Relaxed structures from a DFT study of an N vacancy near the interface of pseudomorphic Al0.25Ga0.75N on GaN(0001)

They can include metastable forms and reference structures, such as a clean host or a free molecule. Learned potentials proposed many of the starting structures, and made any amorphous part.

A periodic cell (Al20Ga140N159, charge +2, net moment 1 μB), relaxed in HSE06:
319
Lattice="12.7344 0 0 0 11.0283 0 0 0 25.7721" pbc="T T T"
N 3.185 1.83 0.663
N 6.367 1.841 0.709
N 9.549 1.839 0.665
N 12.731 1.832 0.707
N 1.589 4.594 0.738
N 4.785 4.598 0.707
N 7.956 4.596 0.709
N 11.136 4.597 0.707
N 3.189 7.361 0.707
N 6.367 7.353 0.664
N 9.549 7.356 0.708
N 12.726 7.358 0.662
N 1.593 10.107 0.71
N 4.775 10.108 0.709
N 7.96 10.109 0.708
N 11.137 10.108 0.709
Ga 1.595 0.917 1.316
Ga 4.778 0.917 1.319
Ga 7.962 0.92 1.321
Ga 11.129 0.917 1.318
Ga 3.208 3.657 1.276
Ga 6.373 3.674 1.332
Ga 9.542 3.669 1.318
Ga 12.707 3.662 1.291
Ga 4.786 6.44 1.316
Ga 7.953 6.437 1.32
Ga 11.139 6.44 1.316
Ga 1.586 6.466 1.276
Ga 3.186 9.198 1.331
Ga 6.369 9.185 1.32
Ga 9.546 9.191 1.333
Ga 12.729 9.193 1.318
N 1.593 0.92 3.288
N 4.772 0.922 3.288
N 7.96 0.921 3.287
N 11.14 0.922 3.288
N 3.197 3.667 3.287
N 6.365 3.676 3.296
N 9.551 3.674 3.288
N 12.721 3.669 3.297
N 4.776 6.435 3.287
N 7.956 6.435 3.286
N 11.143 6.435 3.287
N 1.589 6.451 3.287
N -0.001 9.188 3.288
N 3.182 9.191 3.296
N 6.367 9.188 3.286
N 9.549 9.191 3.294
Ga 1.593 4.597 3.601
Ga 3.184 1.821 3.911
Ga 6.37 1.836 3.916
Ga 9.546 1.837 3.92
Ga 12.732 1.821 3.908
Ga 4.789 4.605 3.907
Ga 7.959 4.6 3.911
Ga 11.125 4.605 3.908
Ga 3.199 7.36 3.908
Ga 6.372 7.357 3.92
Ga 9.544 7.356 3.917
Ga 12.718 7.36 3.911
Ga 1.59 10.107 3.916
Ga 4.781 10.109 3.911
Ga 7.957 10.111 3.918
Ga 11.136 10.109 3.911
N 0.006 1.837 5.875
N 3.174 1.837 5.876
N 6.365 1.841 5.879
N 9.551 1.841 5.881
N 4.769 4.604 5.874
N 7.958 4.603 5.874
N 11.146 4.604 5.874
N 3.186 7.345 5.874
N 12.729 7.345 5.876
N 6.363 7.351 5.88
N 9.553 7.35 5.879
N 1.59 10.111 5.881
N 4.777 10.107 5.874
N 7.957 10.11 5.878
N 11.14 10.106 5.874
Ga 1.59 0.91 6.536
Ga 4.798 0.9 6.526
Ga 7.957 0.914 6.522
Ga 11.117 0.899 6.526
Ga 6.393 3.671 6.525
Ga 9.522 3.671 6.525
Ga 4.787 6.441 6.535
Ga 7.958 6.44 6.523
Ga 11.128 6.441 6.535
Ga 3.192 9.216 6.527
Ga 6.373 9.189 6.522
Ga 9.542 9.188 6.522
Ga 12.723 9.216 6.527
Ga 3.346 3.583 6.591
Ga 12.567 3.581 6.592
Ga 1.591 6.62 6.591
N 1.59 0.916 8.477
N 4.772 0.921 8.471
N 7.957 0.921 8.472
N 11.144 0.92 8.471
N 3.182 3.676 8.479
N 6.363 3.678 8.473
N 9.552 3.678 8.471
N 12.733 3.676 8.482
N 1.591 6.432 8.479
N 4.774 6.434 8.477
N 7.958 6.434 8.473
N 11.14 6.434 8.477
N -0.001 9.188 8.472
N 3.182 9.188 8.474
N 6.366 9.192 8.472
N 9.55 9.192 8.474
Ga -0.001 1.814 9.142
Ga 3.182 1.816 9.139
Ga 6.369 1.836 9.125
Ga 9.546 1.837 9.123
Ga 1.591 4.595 9.129
Ga 4.792 4.609 9.141
Ga 7.959 4.6 9.126
Ga 11.121 4.609 9.141
Ga 3.203 7.359 9.142
Ga 6.373 7.358 9.123
Ga 9.542 7.357 9.126
Ga 12.712 7.361 9.139
Ga 1.589 10.103 9.13
Ga 4.781 10.109 9.126
Ga 7.957 10.112 9.122
Ga 11.137 10.108 9.126
N -0.001 1.836 11.076
N 3.182 1.839 11.07
N 6.365 1.836 11.07
N 9.55 1.839 11.065
N 1.593 4.597 11.063
N 4.771 4.597 11.075
N 7.96 4.597 11.071
N 11.14 4.597 11.076
N 3.182 7.349 11.076
N 9.55 7.35 11.072
N -0.001 7.352 11.07
N 6.365 7.353 11.066
N 1.588 10.111 11.073
N 4.776 10.111 11.071
N 7.955 10.111 11.07
N 11.145 10.111 11.071
Ga 1.593 0.918 11.729
Ga 4.776 0.919 11.725
Ga 7.96 0.919 11.721
Ga 11.136 0.919 11.725
Ga 3.183 3.674 11.727
Ga 6.369 3.674 11.713
Ga 9.546 3.672 11.725
Ga 12.732 3.676 11.715
Ga 1.589 6.435 11.727
Ga 4.78 6.437 11.728
Ga 7.956 6.435 11.723
Ga 11.139 6.437 11.728
Ga 3.183 9.193 11.715
Ga 6.367 9.189 11.722
Ga 9.548 9.191 11.71
Ga 12.732 9.191 11.726
N 0 3.677 13.65
N 9.55 9.191 13.649
N 1.621 0.937 13.676
N 4.744 0.937 13.674
N 7.988 0.937 13.672
N 11.111 0.937 13.674
N 3.181 3.642 13.673
N 9.55 3.642 13.674
N 6.365 3.677 13.65
N 1.56 6.449 13.673
N 4.804 6.451 13.675
N 7.928 6.451 13.673
N 11.171 6.451 13.675
N -0.001 9.156 13.675
N 3.182 9.19 13.651
N 6.365 9.156 13.672
Al 3.183 1.838 14.286
Ga 6.367 1.84 14.299
Al 9.549 1.838 14.284
Ga 12.733 1.84 14.301
Ga 1.589 4.594 14.302
Ga 4.776 4.594 14.3
Ga 7.956 4.595 14.299
Ga 11.142 4.595 14.3
Ga 3.183 7.355 14.301
Al 6.367 7.353 14.284
Ga 9.549 7.355 14.299
Al 12.733 7.353 14.286
Ga 1.592 10.108 14.301
Ga 4.773 10.108 14.299
Ga 7.959 10.109 14.297
Ga 11.139 10.108 14.299
N 3.182 1.839 16.174
N 9.55 1.839 16.173
N -0.001 1.874 16.249
N 6.366 1.873 16.248
N 4.804 4.578 16.249
N 7.928 4.578 16.248
N 11.172 4.578 16.249
N -0.001 7.352 16.175
N 3.182 7.387 16.25
N 6.366 7.353 16.174
N 9.55 7.387 16.248
N 4.744 10.092 16.249
N 7.988 10.092 16.247
N 11.111 10.092 16.249
N 1.56 4.578 16.25
N 1.621 10.092 16.25
Al 9.549 9.191 16.85
Ga 1.598 0.924 16.856
Ga 4.767 0.924 16.855
Ga 7.965 0.923 16.854
Ga 11.134 0.924 16.855
Ga 3.182 3.668 16.857
Al 6.366 3.676 16.851
Ga 9.549 3.668 16.855
Al 12.733 3.676 16.853
Ga 1.583 6.438 16.857
Ga 4.782 6.438 16.856
Ga 7.95 6.438 16.854
Ga 11.149 6.438 16.856
Al 3.183 9.191 16.852
Ga 6.366 9.182 16.854
Ga 12.733 9.182 16.856
N -0.001 3.677 18.744
N 6.365 3.677 18.741
N 3.182 9.19 18.742
N 9.549 9.191 18.74
N 1.623 0.939 18.811
N 4.742 0.938 18.81
N 7.99 0.938 18.809
N 11.109 0.938 18.81
N 3.182 3.639 18.812
N 9.55 3.639 18.81
N 1.558 6.452 18.812
N 4.806 6.452 18.811
N 7.925 6.452 18.809
N 11.174 6.452 18.811
N 6.366 9.153 18.809
N 12.733 9.153 18.811
Al 3.183 1.839 19.411
Ga 6.366 1.846 19.41
Al 9.549 1.838 19.409
Ga 12.733 1.846 19.412
Ga 1.584 4.591 19.413
Ga 4.781 4.591 19.412
Ga 7.951 4.592 19.41
Ga 11.148 4.591 19.412
Al -0.001 7.353 19.411
Ga 3.182 7.36 19.412
Al 6.366 7.353 19.409
Ga 9.549 7.361 19.41
Ga 1.597 10.106 19.41
Ga 4.768 10.106 19.41
Ga 7.964 10.106 19.41
Ga 11.134 10.106 19.41
N 3.183 1.839 21.305
N 9.549 1.838 21.301
N 0 7.352 21.304
N 6.367 7.353 21.301
N 6.367 1.875 21.37
N 12.733 1.876 21.374
N 1.558 4.577 21.377
N 4.806 4.577 21.373
N 7.926 4.577 21.37
N 11.174 4.577 21.374
N 3.182 7.39 21.374
N 9.549 7.39 21.37
N 1.623 10.091 21.371
N 4.742 10.091 21.37
N 7.99 10.091 21.37
N 11.109 10.091 21.37
Ga 1.598 0.923 21.964
Ga 4.769 0.923 21.964
Ga 7.965 0.923 21.965
Ga 11.132 0.923 21.964
Ga 3.183 3.668 21.968
Al 6.367 3.676 21.966
Ga 9.548 3.667 21.964
Al 12.733 3.676 21.97
Ga 1.583 6.438 21.968
Ga 4.783 6.439 21.963
Ga 7.951 6.438 21.965
Ga 11.147 6.439 21.964
Al 3.183 9.192 21.966
Ga 6.367 9.182 21.965
Al 9.549 9.191 21.967
Ga 12.732 9.184 21.964
N 1.625 0.938 23.929
N 4.742 0.939 23.928
N 7.992 0.939 23.928
N 11.105 0.938 23.928
N 3.182 3.637 23.938
N 9.548 3.636 23.928
N -0.001 3.677 23.875
N 6.368 3.676 23.865
N 1.557 6.453 23.939
N 4.81 6.454 23.928
N 7.924 6.453 23.928
N 11.174 6.454 23.928
N 3.183 9.193 23.866
N 6.367 9.152 23.928
N 9.549 9.191 23.866
N 12.732 9.153 23.928
Al 3.184 1.832 24.523
Ga 6.368 1.842 24.517
Al 9.548 1.838 24.529
Ga 12.731 1.836 24.511
Ga 1.587 4.593 24.516
Ga 4.785 4.596 24.511
Ga 7.954 4.594 24.517
Ga 11.138 4.596 24.511
Ga 3.189 7.361 24.511
Al 6.369 7.354 24.528
Ga 9.547 7.359 24.517
Al 12.728 7.356 24.523
Ga 1.595 10.106 24.516
Ga 4.773 10.107 24.517
Ga 7.962 10.108 24.518
Ga 11.135 10.107 24.517

A periodic cell (Al20Ga140N159, charge +1), relaxed in HSE06:
319
Lattice="12.7344 0 0 0 11.0283 0 0 0 25.7721" pbc="T T T"
N -0.001 1.84 0.715
N 3.183 1.838 0.67
N 6.366 1.84 0.712
N 9.55 1.838 0.668
N 1.589 4.594 0.72
N 4.777 4.594 0.715
N 7.956 4.594 0.712
N 11.143 4.594 0.715
N -0.001 7.352 0.67
N 3.183 7.354 0.714
N 6.367 7.353 0.666
N 9.55 7.355 0.71
N 1.593 10.107 0.712
N 4.772 10.108 0.712
N 7.96 10.108 0.71
N 11.14 10.108 0.712
Ga 1.595 0.919 1.327
Ga 4.773 0.92 1.328
Ga 7.963 0.921 1.329
Ga 11.134 0.92 1.328
Ga 3.187 3.669 1.316
Ga 6.369 3.675 1.341
Ga 9.547 3.67 1.328
Ga 12.729 3.674 1.33
Ga 1.586 6.44 1.316
Ga 4.782 6.438 1.327
Ga 7.953 6.437 1.328
Ga 11.143 6.438 1.327
Ga 3.184 9.192 1.341
Ga 6.367 9.186 1.328
Ga 9.549 9.191 1.341
Ga 12.732 9.187 1.328
N 1.593 0.918 3.29
N 4.771 0.922 3.292
N 7.96 0.922 3.29
N 11.142 0.922 3.292
N 0.001 3.677 3.314
N 3.181 3.675 3.305
N 6.364 3.677 3.3
N 9.552 3.674 3.292
N 1.589 6.432 3.304
N 4.777 6.435 3.29
N 7.956 6.435 3.29
N 11.142 6.435 3.29
N 0 9.185 3.292
N 3.182 9.188 3.3
N 6.366 9.19 3.29
N 9.55 9.192 3.298
Ga 1.593 4.596 3.845
Ga 0 1.827 3.921
Ga 3.181 1.828 3.925
Ga 6.367 1.836 3.924
Ga 9.549 1.837 3.927
Ga 4.782 4.602 3.921
Ga 7.959 4.598 3.923
Ga 11.132 4.602 3.921
Ga 3.193 7.354 3.921
Ga 6.37 7.356 3.926
Ga 9.546 7.354 3.923
Ga 12.724 7.355 3.924
Ga 1.59 10.106 3.923
Ga 4.777 10.109 3.923
Ga 7.957 10.111 3.924
Ga 11.141 10.109 3.923
N 6.363 1.839 5.882
N 9.553 1.839 5.884
N 0.012 1.852 5.881
N 3.168 1.854 5.882
N 4.755 4.599 5.88
N 7.958 4.597 5.882
N 11.16 4.599 5.881
N 0.006 7.332 5.882
N 3.175 7.332 5.88
N 6.363 7.353 5.883
N 9.552 7.352 5.881
N 1.59 10.108 5.881
N 4.767 10.11 5.882
N 7.957 10.111 5.882
N 11.149 10.108 5.882
Ga 1.59 0.913 6.527
Ga 4.778 0.919 6.523
Ga 7.957 0.918 6.521
Ga 11.139 0.918 6.523
Ga 3.193 3.671 6.529
Ga 6.369 3.672 6.523
Ga 9.547 3.672 6.523
Ga 12.719 3.668 6.532
Ga 1.591 6.441 6.529
Ga 4.78 6.437 6.526
Ga 7.958 6.436 6.522
Ga 11.135 6.437 6.527
Ga 0.002 9.191 6.524
Ga 3.18 9.191 6.524
Ga 6.367 9.193 6.521
Ga 9.549 9.193 6.521
N 1.59 0.916 8.474
N 4.771 0.921 8.472
N 7.957 0.921 8.473
N 11.145 0.92 8.472
N 0.008 3.681 8.467
N 3.172 3.682 8.464
N 6.363 3.677 8.474
N 9.552 3.677 8.472
N 1.591 6.42 8.464
N 4.775 6.434 8.474
N 7.958 6.434 8.473
N 11.14 6.433 8.474
N 0 9.186 8.473
N 3.181 9.186 8.475
N 6.365 9.192 8.473
N 9.55 9.192 8.475
Ga 0.001 1.83 9.119
Ga 3.18 1.832 9.116
Ga 6.367 1.836 9.117
Ga 9.549 1.837 9.115
Ga 1.592 4.595 9.132
Ga 4.778 4.601 9.118
Ga 7.959 4.598 9.116
Ga 11.135 4.601 9.118
Ga 3.189 7.351 9.118
Ga 6.369 7.356 9.116
Ga 9.546 7.354 9.118
Ga 12.727 7.352 9.116
Ga 1.59 10.105 9.12
Ga 4.776 10.109 9.117
Ga 7.957 10.111 9.117
Ga 11.142 10.109 9.117
N -0.001 1.838 11.066
N 3.182 1.841 11.061
N 6.366 1.835 11.068
N 9.55 1.838 11.063
N 1.593 4.596 11.072
N 4.77 4.595 11.066
N 7.96 4.596 11.068
N 11.141 4.595 11.066
N 3.18 7.348 11.066
N 9.55 7.349 11.069
N 0.001 7.35 11.061
N 6.365 7.352 11.064
N 1.588 10.111 11.069
N 4.776 10.111 11.068
N 7.955 10.111 11.069
N 11.145 10.111 11.068
Ga 1.593 0.92 11.714
Ga 4.773 0.92 11.713
Ga 7.96 0.92 11.713
Ga 11.139 0.92 11.713
Ga 3.184 3.673 11.718
Ga 6.366 3.675 11.701
Ga 9.549 3.673 11.713
Ga 12.732 3.675 11.706
Ga 1.589 6.435 11.718
Ga 4.777 6.434 11.713
Ga 7.956 6.434 11.713
Ga 11.143 6.434 11.713
Ga 3.183 9.19 11.702
Ga 6.366 9.188 11.713
Ga 9.549 9.191 11.701
Ga 12.733 9.188 11.714
N 6.365 3.676 13.645
N 12.733 3.676 13.647
N 3.182 9.189 13.645
N 9.55 9.19 13.645
N 1.621 0.937 13.669
N 4.743 0.937 13.668
N 7.988 0.937 13.669
N 11.112 0.936 13.668
N 3.182 3.641 13.671
N 9.55 3.642 13.668
N 1.561 6.45 13.671
N 4.804 6.45 13.668
N 7.928 6.45 13.669
N 11.172 6.45 13.669
N -0.001 9.155 13.669
N 6.366 9.156 13.669
Ga -0.001 1.839 14.292
Al 3.183 1.837 14.277
Ga 6.366 1.84 14.29
Al 9.55 1.838 14.276
Ga 1.589 4.594 14.293
Ga 4.777 4.594 14.292
Ga 7.956 4.594 14.29
Ga 11.142 4.594 14.292
Ga 3.183 7.354 14.292
Al 6.366 7.352 14.276
Ga 9.55 7.354 14.29
Al 12.733 7.352 14.278
Ga 1.592 10.108 14.291
Ga 4.773 10.108 14.29
Ga 7.959 10.108 14.29
Ga 11.14 10.108 14.29
N 3.182 1.838 16.17
N 9.55 1.838 16.169
N -0.001 1.873 16.245
N 6.366 1.873 16.244
N 1.56 4.577 16.246
N 4.804 4.578 16.245
N 7.928 4.577 16.244
N 11.172 4.578 16.245
N -0.001 7.352 16.17
N 3.183 7.387 16.245
N 6.366 7.352 16.169
N 9.55 7.387 16.244
N 1.621 10.092 16.244
N 4.744 10.092 16.244
N 7.988 10.092 16.244
N 11.111 10.092 16.244
Ga 4.767 0.923 16.85
Ga 7.965 0.923 16.849
Ga 11.134 0.923 16.85
Al 6.366 3.676 16.846
Ga 9.549 3.667 16.85
Al 12.733 3.676 16.847
Ga 7.95 6.437 16.849
Al 3.182 9.19 16.846
Ga 6.366 9.182 16.849
Al 9.55 9.19 16.845
Ga 1.598 0.923 16.851
Ga 3.183 3.667 16.851
Ga 1.583 6.437 16.851
Ga 4.782 6.437 16.85
Ga 11.149 6.437 16.85
Ga -0.001 9.182 16.85
N -0.001 3.676 18.739
N 6.366 3.676 18.738
N 3.182 9.19 18.738
N 9.55 9.19 18.737
N 1.623 0.938 18.807
N 4.742 0.938 18.807
N 7.99 0.938 18.806
N 11.109 0.938 18.807
N 3.182 3.639 18.808
N 9.55 3.639 18.807
N 1.558 6.452 18.808
N 4.806 6.452 18.807
N 7.925 6.452 18.806
N 11.174 6.452 18.807
N -0.001 9.153 18.807
N 6.366 9.153 18.806
Ga -0.001 1.846 19.41
Al 3.183 1.838 19.409
Ga 6.366 1.846 19.409
Al 9.55 1.838 19.409
Ga 1.584 4.591 19.411
Ga 4.781 4.591 19.41
Ga 7.951 4.591 19.409
Ga 11.148 4.591 19.41
Al -0.001 7.352 19.409
Ga 3.183 7.36 19.41
Al 6.366 7.352 19.408
Ga 9.55 7.36 19.409
Ga 1.597 10.105 19.41
Ga 4.768 10.105 19.409
Ga 7.965 10.105 19.409
Ga 11.135 10.105 19.409
N 3.183 1.838 21.301
N 9.55 1.838 21.3
N -0.001 7.352 21.301
N 6.366 7.352 21.3
N -0.001 1.875 21.371
N 6.366 1.875 21.369
N 1.558 4.576 21.372
N 4.806 4.576 21.371
N 7.926 4.576 21.369
N 11.174 4.576 21.371
N 3.183 7.389 21.371
N 9.55 7.389 21.369
N 1.623 10.091 21.37
N 4.742 10.091 21.369
N 7.99 10.091 21.369
N 11.109 10.091 21.369
Ga 1.598 0.923 21.969
Ga 4.767 0.923 21.969
Ga 7.965 0.923 21.968
Ga 11.134 0.923 21.969
Ga 3.183 3.667 21.969
Al 6.366 3.676 21.97
Ga 9.549 3.667 21.969
Al 12.733 3.676 21.971
Ga 1.583 6.438 21.969
Ga 4.782 6.438 21.969
Ga 7.95 6.437 21.968
Ga 11.149 6.438 21.969
Al 3.183 9.19 21.97
Ga 6.366 9.182 21.968
Al 9.549 9.19 21.97
Ga 12.733 9.182 21.969
N 1.625 0.939 23.931
N 4.74 0.939 23.93
N 7.992 0.939 23.929
N 11.107 0.939 23.93
N 3.182 3.637 23.933
N 9.55 3.637 23.93
N -0.001 3.676 23.87
N 6.366 3.676 23.867
N 1.557 6.452 23.933
N 4.809 6.453 23.931
N 7.924 6.453 23.929
N 11.175 6.453 23.931
N 3.183 9.19 23.868
N 6.366 9.151 23.929
N 9.55 9.191 23.866
N 12.733 9.15 23.93
Al 3.183 1.837 24.535
Ga 6.367 1.843 24.525
Al 9.549 1.838 24.535
Ga 12.733 1.841 24.524
Ga 1.587 4.593 24.523
Ga 4.78 4.593 24.524
Ga 7.954 4.593 24.525
Ga 11.144 4.593 24.524
Ga 3.184 7.358 24.524
Al 6.367 7.353 24.535
Ga 9.549 7.358 24.524
Al 12.732 7.353 24.534
Ga 1.595 10.106 24.524
Ga 4.771 10.107 24.525
Ga 7.962 10.107 24.525
Ga 11.136 10.107 24.525

A periodic cell (Al20Ga140N159, net moment 1 μB), relaxed in HSE06:
319
Lattice="12.7344 0 0 0 11.0283 0 0 0 25.7721" pbc="T T T"
N 3.171 1.84 0.674
N 6.353 1.835 0.715
N 9.539 1.83 0.663
N 12.722 1.819 0.697
N 1.57 4.583 0.707
N 4.756 4.588 0.721
N 7.939 4.589 0.71
N 11.12 4.593 0.696
N 3.168 7.343 0.722
N 6.357 7.349 0.669
N 9.541 7.348 0.711
N 12.731 7.34 0.674
N 1.584 10.1 0.715
N 4.761 10.106 0.717
N 7.951 10.103 0.713
N 11.134 10.094 0.712
Ga 1.587 0.914 1.335
Ga 4.755 0.921 1.344
Ga 7.951 0.917 1.335
Ga 11.124 0.908 1.329
Ga 3.158 3.671 1.35
Ga 9.533 3.663 1.328
Ga 12.705 3.659 1.309
Ga 4.771 6.432 1.339
Ga 7.944 6.431 1.336
Ga 11.138 6.43 1.333
Ga 6.356 9.182 1.338
Ga 9.541 9.183 1.349
Ga 12.728 9.172 1.342
Ga 6.351 3.671 1.35
Ga 1.576 6.414 1.351
Ga 3.174 9.182 1.353
N 12.665 3.634 3.242
N 1.587 0.914 3.293
N 4.751 0.928 3.304
N 7.945 0.916 3.292
N 11.121 0.895 3.286
N 3.141 3.689 3.323
N 6.345 3.675 3.301
N 9.523 3.664 3.284
N 1.585 6.389 3.326
N 4.774 6.434 3.294
N 7.95 6.431 3.293
N 11.142 6.429 3.292
N 0 9.166 3.304
N 3.176 9.18 3.304
N 6.356 9.191 3.296
N 9.541 9.181 3.301
Ga 6.354 1.837 3.932
Ga 9.54 1.829 3.927
Ga 12.713 1.812 3.91
Ga 4.756 4.6 3.934
Ga 7.942 4.592 3.929
Ga 11.112 4.587 3.909
Ga 3.18 7.339 3.936
Ga 9.548 7.344 3.93
Ga 6.364 7.354 3.935
Ga 1.587 10.104 3.933
Ga 4.765 10.113 3.934
Ga 7.952 10.107 3.93
Ga 11.139 10.09 3.931
Ga 3.163 1.853 3.953
Ga 1.492 4.534 3.969
Ga 0.007 7.327 3.953
N 6.367 1.847 5.888
N 9.553 1.83 5.883
N 12.727 1.818 5.866
N 3.158 1.929 5.911
N 4.801 4.618 5.884
N 7.966 4.599 5.886
N 11.133 4.597 5.865
N 0.071 7.291 5.91
N 9.572 7.349 5.886
N 3.219 7.377 5.886
N 6.386 7.37 5.89
N 1.602 10.12 5.889
N 4.774 10.145 5.891
N 7.967 10.113 5.887
N 11.161 10.084 5.888
Ga 0.037 3.691 6.397
Ga 1.594 0.937 6.522
Ga 7.957 0.921 6.522
Ga 11.143 0.904 6.518
Ga 4.76 0.963 6.528
Ga 6.376 3.682 6.526
Ga 9.555 3.67 6.518
Ga 7.974 6.438 6.521
Ga 11.168 6.427 6.52
Ga 4.799 6.45 6.527
Ga 0.029 9.164 6.525
Ga 3.193 9.209 6.528
Ga 6.369 9.21 6.523
Ga 9.558 9.186 6.523
Ga 3.16 3.815 6.563
Ga 1.705 6.356 6.567
N 0.037 3.696 8.401
N 1.601 0.924 8.476
N 4.781 0.93 8.481
N 7.964 0.925 8.478
N 11.151 0.925 8.472
N 3.2 3.683 8.515
N 6.379 3.684 8.484
N 9.565 3.679 8.472
N 1.606 6.449 8.519
N 4.789 6.443 8.484
N 7.97 6.439 8.477
N 11.154 6.439 8.474
N 0.009 9.194 8.478
N 3.193 9.199 8.486
N 6.374 9.2 8.479
N 9.559 9.195 8.481
Ga 3.19 1.842 9.118
Ga 6.374 1.845 9.118
Ga 9.559 1.842 9.109
Ga 0.012 1.856 9.086
Ga 1.606 4.605 9.123
Ga 4.793 4.609 9.129
Ga 7.975 4.602 9.114
Ga 11.167 4.597 9.085
Ga 0.007 7.36 9.118
Ga 3.203 7.364 9.131
Ga 6.381 7.362 9.115
Ga 9.562 7.354 9.114
Ga 1.597 10.116 9.117
Ga 4.785 10.121 9.117
Ga 7.966 10.116 9.115
Ga 11.154 10.116 9.111
N 0.006 1.848 11.051
N 3.19 1.841 11.073
N 6.374 1.841 11.075
N 9.557 1.842 11.063
N 1.599 4.6 11.078
N 4.784 4.604 11.083
N 7.971 4.601 11.071
N 11.154 4.597 11.051
N 0.005 7.358 11.072
N 3.195 7.357 11.085
N 6.377 7.359 11.069
N 9.559 7.353 11.071
N 1.595 10.116 11.073
N 4.785 10.117 11.074
N 7.964 10.115 11.072
N 11.153 10.116 11.069
Ga 1.596 0.928 11.706
Ga 4.78 0.926 11.714
Ga 7.968 0.925 11.71
Ga 11.15 0.928 11.701
Ga 0.006 3.68 11.699
Ga 3.191 3.679 11.711
Ga 6.378 3.681 11.703
Ga 9.563 3.679 11.702
Ga 1.596 6.44 11.711
Ga 4.788 6.442 11.719
Ga 7.966 6.439 11.711
Ga 11.152 6.434 11.705
Ga 0.005 9.193 11.712
Ga 3.19 9.199 11.704
Ga 6.374 9.194 11.712
Ga 9.559 9.195 11.697
N 0.003 3.679 13.647
N 9.555 9.193 13.646
N 1.623 0.941 13.668
N 4.749 0.94 13.674
N 7.993 0.94 13.671
N 11.118 0.94 13.665
N 3.188 3.645 13.673
N 9.557 3.645 13.665
N 6.373 3.679 13.65
N 1.566 6.454 13.672
N 4.811 6.455 13.677
N 7.933 6.454 13.671
N 11.176 6.451 13.668
N 0.003 9.159 13.672
N 3.187 9.195 13.651
N 6.371 9.159 13.673
Ga 0.003 1.843 14.288
Al 3.186 1.841 14.273
Ga 6.372 1.843 14.289
Al 9.556 1.841 14.27
Ga 1.594 4.597 14.287
Ga 4.781 4.597 14.289
Ga 7.963 4.597 14.287
Ga 11.148 4.596 14.288
Al 0.003 7.354 14.272
Ga 3.187 7.358 14.289
Al 6.372 7.356 14.277
Ga 9.556 7.356 14.286
Ga 1.596 10.113 14.288
Ga 4.778 10.112 14.29
Ga 7.965 10.111 14.287
Ga 11.144 10.113 14.286
N 3.184 1.839 16.169
N 9.552 1.84 16.167
N 0 1.874 16.244
N 6.368 1.874 16.246
N 1.562 4.578 16.245
N 4.806 4.579 16.246
N 7.93 4.579 16.244
N 11.173 4.579 16.244
N 0 7.353 16.168
N 3.184 7.389 16.246
N 6.369 7.354 16.172
N 9.552 7.388 16.244
N 1.622 10.094 16.245
N 4.746 10.093 16.247
N 7.99 10.093 16.244
N 11.113 10.094 16.243
Ga 1.599 0.924 16.849
Ga 4.768 0.924 16.849
Ga 7.967 0.924 16.847
Ga 11.135 0.924 16.847
Al 0 3.677 16.844
Ga 3.184 3.669 16.848
Al 6.368 3.677 16.844
Ga 9.551 3.668 16.848
Ga 1.585 6.438 16.848
Ga 4.783 6.439 16.849
Ga 7.953 6.438 16.848
Ga 11.15 6.438 16.848
Ga 0 9.183 16.847
Al 3.184 9.191 16.845
Ga 6.368 9.183 16.849
Al 9.551 9.191 16.843
N 6.364 3.675 18.737
N 12.731 3.675 18.737
N 3.181 9.189 18.738
N 9.548 9.189 18.736
N 1.621 0.937 18.806
N 4.74 0.937 18.806
N 7.988 0.937 18.805
N 11.107 0.936 18.805
N 3.181 3.638 18.806
N 9.547 3.638 18.805
N 1.557 6.451 18.805
N 4.805 6.451 18.806
N 7.923 6.451 18.806
N 11.172 6.451 18.805
N 6.364 9.152 18.807
N 12.732 9.152 18.804
Al 3.181 1.837 19.409
Ga 6.364 1.845 19.41
Al 9.547 1.836 19.408
Ga 12.731 1.844 19.409
Ga 1.582 4.59 19.41
Ga 4.779 4.59 19.41
Ga 7.948 4.59 19.409
Ga 11.146 4.59 19.409
Ga 3.181 7.359 19.41
Al 6.364 7.351 19.41
Ga 9.548 7.359 19.409
Al 12.732 7.351 19.408
Ga 1.596 10.104 19.41
Ga 4.765 10.104 19.411
Ga 7.963 10.104 19.41
Ga 11.133 10.103 19.409
N 3.178 1.835 21.299
N 9.544 1.834 21.297
N 6.36 7.35 21.3
N 12.729 7.349 21.297
N 6.36 1.873 21.369
N 12.729 1.871 21.368
N 1.553 4.573 21.368
N 4.801 4.574 21.369
N 7.919 4.574 21.368
N 11.168 4.574 21.367
N 3.178 7.386 21.369
N 9.544 7.387 21.367
N 1.619 10.087 21.369
N 4.737 10.088 21.37
N 7.985 10.088 21.368
N 11.105 10.086 21.367
Ga 1.595 0.919 21.97
Ga 4.761 0.92 21.973
Ga 7.959 0.92 21.971
Ga 11.127 0.918 21.968
Ga 3.177 3.664 21.971
Al 6.359 3.673 21.974
Ga 9.542 3.664 21.968
Al 12.727 3.672 21.971
Ga 1.578 6.435 21.971
Ga 4.776 6.434 21.975
Ga 7.945 6.435 21.971
Ga 11.144 6.436 21.969
Al 3.178 9.186 21.976
Ga 6.361 9.179 21.973
Al 9.544 9.187 21.972
Ga 12.729 9.178 21.972
N 1.62 0.932 23.927
N 4.73 0.935 23.931
N 7.982 0.934 23.928
N 11.097 0.93 23.924
N 3.173 3.632 23.928
N 9.537 3.631 23.924
N 6.354 3.672 23.868
N 12.723 3.67 23.864
N 1.549 6.447 23.928
N 4.8 6.448 23.933
N 7.915 6.449 23.928
N 11.169 6.451 23.926
N 6.357 9.147 23.93
N 12.727 9.144 23.93
N 3.176 9.183 23.87
N 9.541 9.185 23.866
Al 3.174 1.835 24.544
Ga 6.356 1.838 24.533
Al 9.54 1.832 24.536
Ga 12.724 1.831 24.52
Ga 1.577 4.587 24.527
Ga 4.766 4.587 24.536
Ga 7.942 4.588 24.529
Ga 11.132 4.59 24.52
Al 6.358 7.348 24.542
Al 12.728 7.345 24.543
Ga 3.173 7.351 24.537
Ga 9.542 7.353 24.53
Ga 1.588 10.101 24.533
Ga 4.762 10.103 24.534
Ga 7.954 10.102 24.531
Ga 11.13 10.098 24.53
